Relaxed structures from a DFT study of randomly placed interstitial O atoms in Ru2Al3 (I4/mmm); 12.0 per 100 lattice sites

They can include metastable forms, forms that only their symmetry keeps from distorting, and reference structures, such as a clean host or a free molecule. Many lattices were held, and may come from another functional. Learned potentials proposed many of the starting structures, and made any amorphous part.

A periodic cell (120 Al, 24 O and 80 Ru atoms), relaxed in PBEsol with the lattice free:
224
Lattice="12.1746 -6.0823 -0.0281 -6.09 -12.1698 -0.0276 0.0141 -0.0382 -15.8454" pbc="T T T"
Al 3.059 -12.238 -15.871
Al 6.132 -9.188 -15.852
Al 6.126 -6.152 -15.851
Al 3.075 -9.182 -15.8
Ru -1.505 -7.733 -14.665
Ru -1.541 -4.598 -14.635
Ru 4.578 -4.599 -14.577
Ru 4.593 -16.802 -14.506
Ru 1.566 -13.755 -14.498
Ru 7.631 -13.765 -14.55
Ru -1.504 -13.713 -14.517
Ru -4.567 -10.723 -14.524
Ru -1.453 -10.689 -14.498
Ru 1.582 -7.625 -14.479
Ru 4.559 -13.753 -14.429
Ru 4.585 -10.709 -14.376
Ru 7.715 -10.738 -14.408
Ru 1.552 -4.633 -14.43
Ru 7.588 -4.581 -14.401
Ru 7.606 -7.664 -14.284
Ru 10.638 -7.731 -14.339
Ru 1.568 -10.656 -14.15
Ru 1.534 -1.568 -14.239
Ru 4.588 -7.62 -14.146
Al 6.074 -15.32 -13.169
Al 6.119 -12.248 -13.196
Al -2.901 -6.213 -13.171
Al -0.149 -6.151 -13.25
Al 9.146 -6.092 -13.184
Al 3.081 -15.32 -13.14
Al -3.042 -12.187 -13.113
Al 0.076 -12.244 -13.112
Al 6.144 -9.267 -13.113
Al -3.004 -9.159 -13.088
Al -0.01 -9.03 -13.073
Al 3.044 -6.048 -13.068
Al -0.018 -3.18 -13.141
Al 3.161 -12.205 -12.987
Al 12.113 -6.176 -13.034
Al 2.997 -3.1 -13.042
Al 6.05 -3.145 -13.031
Al 3.141 -9.201 -12.881
Al 9.112 -9.166 -12.922
Al 6.155 -6.097 -12.9
O -1.586 -14.373 -12.425
O 0.893 -13.806 -12.423
O -2.114 -10.694 -12.413
O -4.547 -10.089 -12.415
O 0.862 -7.467 -12.39
O 5.01 -4.645 -12.412
O -3.769 -7.649 -12.323
O -1.493 -6.115 -11.902
O -0.011 -3.911 -11.48
O 5.483 -15.199 -11.449
O 6.15 -12.711 -11.428
O 6.155 -9.947 -11.434
O 9.495 -5.996 -11.427
Al 1.459 -10.649 -10.978
Al 4.573 -13.687 -10.868
Al 4.508 -7.539 -10.925
Al 10.621 -7.531 -10.903
Al 1.573 -1.466 -10.863
Al 4.536 -16.719 -10.834
Al 4.559 -10.675 -10.82
Al 7.605 -7.582 -10.82
Al 1.572 -4.575 -10.758
Al -1.523 -13.759 -10.689
Al 1.483 -13.756 -10.708
Al 7.666 -13.617 -10.662
Al -1.53 -10.666 -10.703
Al 7.681 -10.71 -10.696
Al -4.546 -10.613 -10.671
Al 1.436 -7.55 -10.679
Al 7.611 -4.511 -10.739
Al -1.529 -7.467 -10.572
Al -1.495 -4.716 -10.649
Al 4.579 -4.538 -10.646
Ru 3.045 -9.122 -9.652
Ru 6.065 -18.246 -9.581
Ru 3.049 -12.179 -9.618
Ru 9.162 -9.106 -9.633
Ru 3.036 -15.241 -9.455
Ru -3.041 -12.197 -9.475
Ru -0.001 -12.181 -9.469
Ru -0.045 -9.121 -9.484
Ru 3.013 -6.086 -9.465
Ru 6.111 -6.105 -9.527
Ru 6.095 -9.128 -9.376
Ru 3.004 -3.063 -9.417
Ru -0.004 -3.04 -9.405
Ru 6.064 -15.186 -9.307
Ru -3.029 -9.095 -9.33
Ru 9.133 -6.098 -9.292
Ru 6.084 -3.057 -9.288
Ru 6.069 -12.164 -9.242
Ru 9.094 -12.15 -9.203
Ru 0.036 -6.064 -9.13
Al 1.531 -10.654 -8.064
Al 4.557 -16.76 -7.967
Al -4.601 -10.671 -7.972
Al -1.477 -10.691 -7.971
Al 4.52 -10.67 -7.982
Al 4.529 -7.581 -8.027
Al 7.622 -7.614 -7.974
Al 10.663 -7.631 -7.993
Al 1.499 -1.537 -7.991
Al -1.489 -13.717 -7.921
Al 1.499 -13.66 -7.927
Al 4.518 -13.65 -7.939
Al 7.595 -10.654 -7.872
Al 1.584 -7.618 -7.915
Al 1.584 -4.572 -7.851
Al 4.53 -4.593 -7.901
Al 7.607 -4.573 -7.926
Al -1.542 -4.522 -7.867
Al 7.534 -13.648 -7.833
Al -1.503 -7.555 -7.81
Ru 3.023 -15.217 -6.589
Ru -3.036 -12.206 -6.641
Ru -3.067 -9.129 -6.594
Ru 0.001 -9.145 -6.607
Ru 3.048 -9.134 -6.642
Ru 6.093 -9.113 -6.601
Ru 6.081 -6.069 -6.589
Ru -6.062 -12.166 -6.497
Ru 2.997 -12.143 -6.515
Ru 9.094 -9.128 -6.467
Ru 0.053 -3.058 -6.456
Ru 3.062 -3.059 -6.462
Ru 6.02 -15.214 -6.448
Ru 9.104 -6.078 -6.369
Ru -0.01 -12.146 -6.332
Ru 6.054 -12.12 -6.253
Ru 0.025 -15.223 -6.235
Ru 9.105 -12.184 -6.223
Ru 0.012 -6.114 -6.189
Ru 3.051 -6.113 -6.232
Al 10.679 -7.619 -5.268
Al -4.571 -10.756 -5.226
Al -1.574 -10.697 -5.165
Al 4.631 -7.601 -5.168
Al -1.52 -4.497 -5.161
Al 1.457 -1.52 -5.169
Al 4.563 -16.828 -5.124
Al -1.447 -13.666 -5.069
Al 4.467 -13.609 -5.097
Al 1.539 -10.663 -5.095
Al 4.497 -10.632 -5.061
Al 7.681 -7.62 -5.101
Al 7.63 -4.595 -5.065
Al 1.56 -13.631 -5.016
Al 7.566 -13.648 -5.01
Al 7.615 -10.619 -4.987
Al 1.537 -7.666 -5.026
Al -1.534 -7.574 -4.963
Al 4.565 -4.575 -5.025
Al 1.481 -4.558 -4.917
O 3.055 -14.701 -4.51
O -3.099 -11.604 -4.479
O 2.994 -9.635 -4.484
O -2.36 -9.161 -4.495
O 0.516 -9.173 -4.505
O 5.457 -9.115 -4.466
O 6.167 -6.676 -4.5
O 6.98 -15.319 -4.438
O 3.029 -2.187 -4.446
O 11.097 -7.508 -3.517
O -1.584 -3.86 -3.484
Al 6.043 -12.166 -3.053
Al 9.084 -12.234 -3.047
Al 0.005 -12.134 -2.955
Al 0.055 -6.172 -3.05
Al 3.095 -6.15 -3.038
Al 9.081 -6.068 -2.962
Al 6.101 -3.062 -3.036
Al -0.009 -2.944 -2.958
Al 6.088 -15.233 -2.852
Al 9.034 -9.108 -2.914
Al 0.029 -0.028 -2.892
Al 3.045 -15.203 -2.796
Al 3.029 -12.159 -2.846
Al -2.998 -9.16 -2.769
Al 6.058 -6.15 -2.771
Al 3.044 -2.94 -2.795
Al -3.036 -12.156 -2.746
Al 0.08 -9.175 -2.749
Al 3.077 -9.169 -2.713
Al 6.001 -9.129 -2.737
Ru 1.495 -4.564 -1.807
Ru 4.565 -16.782 -1.7
Ru 7.603 -13.686 -1.653
Ru 7.611 -10.682 -1.708
Ru -1.476 -7.574 -1.693
Ru 4.549 -4.561 -1.687
Ru -1.471 -13.668 -1.571
Ru 1.488 -13.683 -1.616
Ru 4.595 -13.675 -1.625
Ru 1.586 -7.587 -1.585
Ru 7.622 -7.62 -1.56
Ru 7.592 -4.577 -1.629
Ru -4.585 -10.682 -1.495
Ru -1.468 -10.657 -1.481
Ru 4.568 -10.71 -1.492
Ru -1.519 -4.607 -1.494
Ru 1.489 -1.502 -1.461
Ru 1.548 -10.697 -1.45
Ru 4.553 -7.612 -1.409
Ru 10.62 -7.602 -1.397
Al 9.073 -12.212 -0.186
Al 0.081 -6.099 -0.158
Al 3.038 -15.229 -0.118
Al 6.055 -15.197 -0.121
Al 0.054 -12.189 -0.051
Al 6.12 -12.179 -0.108
Al -3.074 -9.16 -0.108
Al 0.112 -9.144 -0.055
Al 9.041 -9.089 -0.065
Al 9.085 -6.089 -0.065
Al 3.03 -6.042 -0.114
Al 3.021 -3.059 -0.081
Al 6.108 -3.065 -0.123
Al 0.063 -3.046 -0.076
Al -3.04 -12.2 -0.046
Al 12.143 -6.133 -0.03

A periodic cell (120 Al, 24 O and 80 Ru atoms), relaxed in PBEsol with the lattice free:
224
Lattice="-12.162 0.015 0.0346 -0.0397 0.0492 15.8175 -0.0186 15.2455 0.0544" pbc="T T T"
Al -2.984 3.037 0.097
Al -12.129 6.086 0.124
Al -2.976 6.051 0.098
Al -12.146 3.023 0.196
Ru -4.556 1.451 1.332
Ru -7.601 4.548 1.341
Ru -4.542 10.646 1.261
Ru -1.485 10.679 1.315
Ru -4.561 13.682 1.335
Ru -4.539 4.56 1.43
Ru -7.593 7.609 1.359
Ru -1.498 13.641 1.375
Ru -7.561 1.474 1.509
Ru -4.539 7.569 1.498
Ru -10.586 13.728 1.497
Ru -10.619 1.504 1.626
Ru -10.626 4.538 1.628
Ru -10.586 7.649 1.605
Ru -1.517 7.662 1.584
Ru -7.573 10.606 1.575
Ru -10.632 10.652 1.59
Ru -7.587 13.733 1.551
Ru -1.541 1.465 1.657
Ru -1.523 4.521 1.732
Al -6.033 2.988 2.72
Al -3.086 12.103 2.713
Al -9.068 3.005 2.759
Al -12.131 6.111 2.798
Al -6.141 6.067 2.823
Al -6.118 9.145 2.828
Al -2.98 9.193 2.77
Al -12.038 12.205 2.777
Al -9.104 12.196 2.773
Al -6.085 12.161 2.753
Al -12.137 15.189 2.785
Al -6.129 15.195 2.849
Al -3.067 2.958 2.899
Al -9.197 6.08 2.888
Al -2.981 6.118 2.944
Al -12.131 9.159 2.9
Al -3.03 15.114 2.875
Al -9.161 9.202 3.023
Al -9.131 15.227 3.003
Al -12.128 3.018 3.115
O -4.601 2.025 3.485
O -5.275 4.535 3.521
O -7.682 5.234 3.467
O -6.962 7.633 3.526
O -2.145 10.691 3.526
O -4.601 11.393 3.532
O -2.235 13.501 3.526
O -4.621 14.383 3.533
O -4.52 8.549 3.561
O -8.492 3.023 4.468
O -12.148 6.594 4.511
O -8.551 12.242 4.48
O -0.101 14.71 4.477
Al -1.685 4.527 4.922
Al -1.677 1.522 5.013
Al -10.654 7.658 5.006
Al -1.521 7.678 5.006
Al -10.82 10.723 5.045
Al -10.676 1.528 5.064
Al -7.573 1.546 5.129
Al -10.668 4.644 5.094
Al -7.571 10.724 5.055
Al -7.601 13.746 5.11
Al -7.643 4.612 5.205
Al -4.698 4.596 5.243
Al -7.584 7.66 5.237
Al -4.624 7.758 5.229
Al -1.616 13.737 5.227
Al -10.792 13.75 5.161
Al -4.661 1.606 5.262
Al -1.634 10.742 5.268
Al -4.62 10.815 5.293
Al -4.618 13.798 5.292
Ru -0.062 3.061 6.146
Ru -3.067 6.162 6.27
Ru -9.192 9.227 6.252
Ru -3.098 3.098 6.43
Ru -9.205 6.14 6.444
Ru -0.057 9.164 6.387
Ru -9.21 15.27 6.353
Ru -0.057 0.04 6.545
Ru -6.156 0.054 6.498
Ru -3.081 0.06 6.49
Ru -0.055 6.1 6.541
Ru -9.23 12.243 6.521
Ru -0.079 12.228 6.505
Ru -9.191 3.073 6.557
Ru -6.138 6.147 6.577
Ru -6.134 9.235 6.554
Ru -3.088 9.223 6.569
Ru -6.148 12.283 6.576
Ru -6.168 3.103 6.653
Ru -3.106 12.269 6.666
Al -1.557 4.582 7.841
Al -10.684 1.547 7.946
Al -1.546 1.577 7.892
Al -10.685 4.609 7.948
Al -10.705 7.654 7.914
Al -1.554 7.664 7.899
Al -10.723 10.72 7.93
Al -7.708 10.709 7.894
Al -7.702 1.557 7.997
Al -4.625 1.592 8.013
Al -7.707 4.611 8.044
Al -4.62 4.597 7.994
Al -7.682 7.652 7.967
Al -4.61 7.665 7.961
Al -10.706 13.779 8.034
Al -7.726 13.797 7.977
Al -4.596 10.728 8.055
Al -1.556 10.754 8.056
Al -1.556 13.731 8.071
Al -4.614 13.768 8.063
Ru -3.068 6.129 9.219
Ru -0.055 3.076 9.303
Ru -9.191 9.161 9.305
Ru -6.176 0.059 9.351
Ru -3.072 3.1 9.385
Ru -6.183 6.103 9.447
Ru -3.065 9.204 9.431
Ru -0.08 9.192 9.429
Ru -6.154 12.201 9.389
Ru -9.181 12.261 9.437
Ru -3.083 15.265 9.386
Ru -9.178 3.065 9.487
Ru -0.077 6.116 9.458
Ru -6.121 9.143 9.525
Ru -0.059 15.273 9.54
Ru -9.18 6.134 9.581
Ru -0.049 12.248 9.588
Ru -9.187 15.279 9.573
Ru -6.13 3.091 9.717
Ru -3.092 12.249 9.789
Al -7.728 10.657 10.601
Al -10.696 1.564 10.744
Al -1.571 1.603 10.69
Al -10.741 4.588 10.685
Al -1.555 4.567 10.745
Al -10.704 7.699 10.689
Al -4.626 7.653 10.702
Al -10.64 10.696 10.668
Al -4.471 4.607 10.85
Al -1.497 7.606 10.762
Al -7.725 7.713 10.825
Al -7.726 1.579 10.901
Al -4.525 1.598 10.859
Al -4.646 10.659 10.874
Al -7.773 13.71 10.851
Al -4.668 13.738 10.888
Al -10.688 13.762 10.932
Al -7.742 4.568 10.954
Al -1.463 10.703 10.965
Al -1.503 13.79 10.975
O -5.491 0.053 11.38
O -3.029 0.599 11.412
O -2.929 5.675 11.386
O -5.391 6.152 11.446
O -3.076 8.336 11.44
O -6.248 12.822 11.44
O -0.919 1.711 12.379
O -10.781 4.02 12.388
O -10.691 8.354 12.374
O -7.584 10.356 12.362
O -10.096 10.779 12.396
Al -6.082 3.087 12.809
Al -3.113 12.245 12.769
Al -12.162 0.12 12.897
Al -9.184 0.077 12.863
Al -9.245 3.041 12.926
Al -6.137 9.184 12.884
Al -12.174 12.276 12.9
Al -9.094 6.151 12.954
Al -0.096 9.099 12.993
Al -9.119 9.249 12.954
Al -9.174 12.282 12.999
Al -3.089 0.069 13.125
Al -3.067 3.129 13.115
Al -6.059 6.148 13.116
Al -0.121 6.078 13.061
Al -3.073 9.074 13.088
Al -6.132 12.256 13.141
Al -6.078 15.284 13.14
Al -12.175 3.108 13.184
Al -3.054 6.062 13.179
Ru -1.526 10.708 14.096
Ru -7.64 1.56 14.164
Ru -7.65 4.567 14.151
Ru -7.657 7.699 14.244
Ru -4.604 10.668 14.183
Ru -10.68 13.774 14.228
Ru -1.528 13.766 14.176
Ru -7.689 13.783 14.312
Ru -10.648 1.537 14.433
Ru -4.596 1.608 14.359
Ru -4.6 4.564 14.413
Ru -1.505 4.557 14.448
Ru -10.666 7.621 14.422
Ru -4.581 7.638 14.446
Ru -1.518 7.608 14.4
Ru -4.567 13.73 14.356
Ru -1.519 1.571 14.505
Ru -10.664 4.61 14.518
Ru -10.677 10.705 14.505
Ru -7.657 10.724 14.496
Al -3.022 12.2 15.668
Al -9.113 3.045 15.803
Al -6.191 3.067 15.752
Al -9.154 6.143 15.833
Al -6.148 6.126 15.805
Al -6.122 9.168 15.788
Al -3.023 9.185 15.784
Al -12.179 12.263 15.769
Al -6.173 12.251 15.824
Al -6.179 15.281 15.816
Al -12.178 9.184 15.859
Al -9.168 9.171 15.871
Al -9.157 12.252 15.852
Al -12.192 15.24 15.853
Al -9.137 15.292 15.861
Al -3.031 15.263 15.856

A periodic cell (120 Al, 24 O and 80 Ru atoms), relaxed in PBEsol with the lattice free:
224
Lattice="12.1796 -6.0813 0.0299 -6.0921 -12.1673 0.0876 0.0114 -2.9466 -15.8062" pbc="T T T"
Al 6.11 -18.177 -15.671
Al 9.136 -15.102 -15.669
Al 3.062 -12.114 -15.667
Al 9.132 -12.067 -15.681
Al 6.086 -5.965 -15.695
Al 2.972 -18.156 -15.562
Al 2.976 -15.09 -15.619
Al 6.152 -15.081 -15.566
Al 6.063 -9.063 -15.64
Al 9.089 -9.052 -15.634
Al 6.066 -12.09 -15.539
Ru 1.562 -7.491 -14.569
Ru 1.588 -4.438 -14.546
Ru -4.535 -13.6 -14.407
Ru 1.552 -10.551 -14.403
Ru 4.55 -19.7 -14.297
Ru 4.572 -16.565 -14.261
Ru -1.55 -13.558 -14.296
Ru -1.493 -10.554 -14.306
Ru -1.425 -7.492 -14.33
Ru -1.544 -16.645 -14.166
Ru 1.54 -13.575 -14.23
Ru 10.734 -10.509 -14.211
Ru 4.538 -7.462 -14.248
Ru 7.625 -13.566 -14.093
Ru 7.615 -10.571 -14.057
Ru 7.627 -16.663 -14.023
Ru 1.514 -16.625 -14.008
Ru 4.502 -10.584 -14.001
Ru 7.639 -7.485 -14.043
Ru 4.592 -13.623 -13.889
Al -0.008 -12.07 -13.075
Al 0.105 -5.985 -13.052
Al -2.968 -15.083 -12.966
Al -0.05 -15.038 -12.992
Al 9.244 -12.074 -13.001
Al -2.938 -9.018 -13.015
Al -0.035 -9.01 -13.034
Al 6.036 -9.005 -13.009
Al 0.055 -2.987 -13.002
Al 6.113 -18.185 -12.877
Al -2.933 -12.04 -12.852
Al 3.01 -5.974 -12.935
Al 2.982 -12.132 -12.752
Al 9.148 -9.095 -12.779
Al 3.012 -8.905 -12.843
Al 6.016 -5.953 -12.792
Al 3.008 -18.159 -12.699
Al 2.954 -15.077 -12.698
Al 6.209 -15.101 -12.683
Al 6.136 -12.058 -12.629
O 1.865 -7.383 -12.367
O 1.512 -4.911 -12.361
O 5.247 -19.718 -12.252
O 4.596 -17.276 -12.286
O -4.493 -14.333 -12.263
O 1.47 -9.846 -12.344
O -0.08 -14.435 -11.286
O 9.797 -12.079 -11.302
O 0.022 -11.727 -11.296
O 6.07 -8.666 -11.285
O -2.917 -8.454 -11.311
Al 4.574 -13.655 -10.947
Al 4.469 -10.56 -10.91
Al 7.608 -7.529 -10.942
Al 7.613 -16.789 -10.794
Al 1.528 -16.709 -10.814
Al 7.678 -13.631 -10.797
Al 7.636 -10.563 -10.827
Al 4.569 -7.546 -10.759
Al 1.468 -13.582 -10.736
Al 10.782 -10.584 -10.74
Al -1.385 -7.522 -10.749
Al 4.475 -4.547 -10.731
Al 4.63 -16.719 -10.596
Al -1.61 -13.685 -10.601
Al -1.414 -10.639 -10.648
Al 1.434 -10.541 -10.647
Al 10.784 -7.582 -10.621
Al 1.506 -7.534 -10.567
Al 1.51 -4.57 -10.568
Al -4.541 -13.734 -10.537
Ru 6.097 -12.065 -9.662
Ru 3.024 -15.143 -9.587
Ru 6.167 -15.15 -9.56
Ru 3.014 -12.106 -9.558
Ru 9.135 -9.093 -9.578
Ru 3.054 -18.225 -9.466
Ru 6.095 -6 -9.535
Ru -3.006 -12.114 -9.423
Ru 3.086 -9.061 -9.404
Ru 6.179 -18.212 -9.273
Ru -3.002 -9.111 -9.28
Ru -0.027 -9.071 -9.269
Ru 3.063 -6.042 -9.312
Ru 0.034 -3.036 -9.309
Ru -3.013 -15.206 -9.227
Ru -0.012 -15.16 -9.169
Ru 9.185 -12.123 -9.246
Ru 6.088 -9.083 -9.209
Ru 0.014 -6.05 -9.249
Ru -0.002 -12.129 -9.104
Al 4.585 -13.626 -8.081
Al 1.585 -16.716 -7.975
Al 4.592 -16.673 -7.956
Al 7.628 -13.635 -7.959
Al 4.498 -10.672 -7.988
Al 7.687 -10.637 -7.963
Al 7.709 -7.503 -8.036
Al 1.606 -13.597 -7.908
Al -4.509 -10.582 -7.873
Al 10.628 -10.563 -7.861
Al 4.492 -7.521 -7.903
Al 10.66 -7.53 -7.938
Al 4.518 -4.565 -7.865
Al -4.508 -13.644 -7.792
Al -1.532 -10.604 -7.781
Al 1.532 -10.587 -7.832
Al -1.535 -7.586 -7.801
Al 1.561 -7.571 -7.802
Al 1.596 -4.537 -7.775
Al -1.592 -13.597 -7.75
Ru 3.09 -15.158 -6.627
Ru 6.09 -12.104 -6.614
Ru 6.118 -9.071 -6.647
Ru 6.119 -6.048 -6.621
Ru 9.162 -5.98 -6.576
Ru 0.016 -15.169 -6.513
Ru 6.106 -15.116 -6.549
Ru 3.058 -12.111 -6.422
Ru 9.104 -12.087 -6.363
Ru 3.045 -9.119 -6.437
Ru 9.105 -8.993 -6.429
Ru 0.028 -6.034 -6.413
Ru 0 -3.018 -6.402
Ru 6.101 -18.13 -6.31
Ru -3.057 -12.126 -6.256
Ru -3.054 -9.079 -6.308
Ru 0.017 -12.217 -6.168
Ru 0.046 -9.059 -6.223
Ru 3.059 -6.066 -6.159
Ru 3.092 -2.995 -6.218
Al 4.578 -13.554 -5.197
Al 10.673 -7.524 -5.192
Al 1.56 -16.631 -5.141
Al 4.623 -16.631 -5.144
Al 1.675 -13.672 -5.059
Al -4.616 -13.627 -5.084
Al 7.625 -13.605 -5.139
Al -1.507 -10.613 -5.106
Al 4.678 -10.593 -5.081
Al 7.662 -10.538 -5.111
Al 4.631 -7.611 -5.133
Al 7.67 -7.476 -5.115
Al -1.556 -4.511 -5.113
Al 4.614 -4.539 -5.064
Al -1.595 -7.531 -4.973
Al 1.539 -10.701 -4.924
Al -4.529 -10.607 -4.924
Al 1.539 -7.589 -4.921
Al 1.522 -4.453 -4.879
Al -1.574 -13.597 -4.804
O 2.52 -15.221 -4.358
O 5.23 -15.077 -4.355
O 6.222 -9.658 -4.367
O -0.629 -6.048 -4.37
O 8.479 -5.89 -4.371
O 0.062 -16.01 -4.274
O 5.426 -12.119 -4.335
O 3.791 -9.108 -4.332
O 6.096 -6.826 -4.348
O 0.812 -1.453 -3.515
O 7.174 -13.657 -3.374
O -1.505 -10.153 -3.392
O 10.522 -9.927 -3.408
Al 0.118 -12.284 -2.901
Al -3.025 -9.105 -2.867
Al 0.024 -9.105 -2.932
Al 3.088 -6.103 -2.924
Al 3.14 -3.101 -2.949
Al -0.095 -2.968 -2.852
Al 5.946 -18.203 -2.772
Al -3.048 -12.14 -2.801
Al 6.029 -15.101 -2.691
Al 9.04 -12.18 -2.692
Al 9.064 -9.031 -2.7
Al -0.03 -6.117 -2.697
Al 0.052 -15.341 -2.579
Al 2.965 -15.227 -2.569
Al 3.106 -12.221 -2.646
Al 6.049 -12.219 -2.604
Al 3.173 -9.19 -2.632
Al 6.103 -9.205 -2.575
Al 6.096 -6.192 -2.609
Al 9.061 -6.076 -2.642
Ru 1.51 -4.509 -1.707
Ru -1.502 -13.687 -1.612
Ru 1.505 -10.679 -1.579
Ru -4.573 -10.604 -1.608
Ru 1.557 -7.628 -1.598
Ru -1.58 -7.626 -1.47
Ru 4.548 -4.628 -1.453
Ru 1.538 -1.494 -1.472
Ru 4.514 -16.701 -1.353
Ru -1.483 -10.671 -1.353
Ru -1.56 -4.56 -1.374
Ru 1.502 -13.7 -1.32
Ru 7.624 -10.682 -1.34
Ru 4.567 -7.643 -1.278
Ru 7.59 -7.642 -1.27
Ru 10.614 -7.557 -1.335
Ru 4.52 -13.705 -1.205
Ru 7.601 -13.691 -1.182
Ru 4.575 -10.691 -1.196
Ru 7.577 -4.604 -1.245
Al 0.007 -3.036 -0.069
Al 3.105 -3.022 -0.096
Al 6.093 -18.196 0.049
Al -2.991 -12.173 -0.008
Al -3.058 -9.133 0.046
Al 0.059 -9.121 -0.04
Al 0.03 -6.109 -0.038
Al 3.045 -6.102 0.001
Al -0.004 -12.187 0.069
